Computed properties of PbAt2 (P63mc)

The starting structure is a guess, made by putting other elements into another crystal's structure, with its cell estimated from like compounds, by learned potentials and a fit to DFT's volumes.

Method
We optimised the atoms and lattice with plane-wave r2SCAN+rVV10 in our DFT code, keeping the symmetry. We then ran the hybrid HSE06 (our DFT code) and the hybrid HISS+SOC (our DFT code) on the result. For comparison we relaxed it with rVV10 (our DFT code).

Computing times, on virtual CPUs of a shared AMD EPYC server
Method | k-points | One run
r2SCAN+rVV10 (our DFT code) | 6×6×2 | 32 s on 2 CPUs
r2SCAN+rVV10 (VASP) | 6×6×2 | not given
rVV10 (our DFT code) | 6×6×2 | 46 s on 1 CPU
SCAN (VASP) | 6×6×2 | not given
mBEEF (VASP) | 6×6×2 | not given
HSE06 (our DFT code) | 4×4×1 | 81 s on 2 CPUs
HISS+SOC (our DFT code) | 4×4×1 | 4.7 min on 6 CPUs
One run is the wall time to compute the 6-atom cell from scratch, at fixed geometry with those k-points, plus any analysis of its bands, orbitals and charges, which differs between methods. Semilocal runs correct the energies, forces and stresses of HSE06 (our DFT code) and HISS+SOC (our DFT code) for a coarse k-mesh, and a single run's time leaves them out.

Spin-orbit coupling splits the 6p bands of At by 2 eV or more, so the gaps, masses and densities of states of a method without it are rough. HISS is a doubly range-separated hybrid on PBE, with exact exchange only at middle range. The HSE06 k-mesh is coarse, which can put its gap about 0.05 eV off.

Structure
The crystal is hexagonal (P63mc). Its primitive cell in extended XYZ format, in Å:
6
Lattice="4.6082 0 0 -2.3041 3.9908 0 0 0 14.5372" pbc="T T T"
Pb 0 2.661 14.537
Pb 2.304 1.33 7.268
At 0 0 1.974
At 0 0 9.242
At 0 2.661 5.295
At 2.304 1.33 12.564

Stability
At 0 K, rVV10 finds no imaginary vibration at the zone centre.

Properties
Property | r2SCAN+rVV10 | HSE06 | rVV10 | HISS+SOC
Band gap (eV) | 1.85 | 2.11 | 1.31 | 0.82
Formation energy (eV/atom) | −0.834 | n/a | −0.692 | n/a
Volume per atom (Å³) | 44.56 | n/a | 45.23 | n/a
Bulk modulus (GPa) | n/a | n/a | 17 | n/a
Harmonic-mean electron mass (m_e) | 0.221 | 0.217 | 0.188 | 0.124
Harmonic-mean hole mass (m_e) | 0.55 | 0.52 | 0.39 | 0.18
Shear modulus (GPa) | n/a | n/a | 7 | n/a
Highest TO phonon at Γ (cm⁻¹) | n/a | n/a | 106 | n/a

In r2SCAN+rVV10 the gap is direct; the valence edge is mainly At p; the conduction edge is mainly Pb p.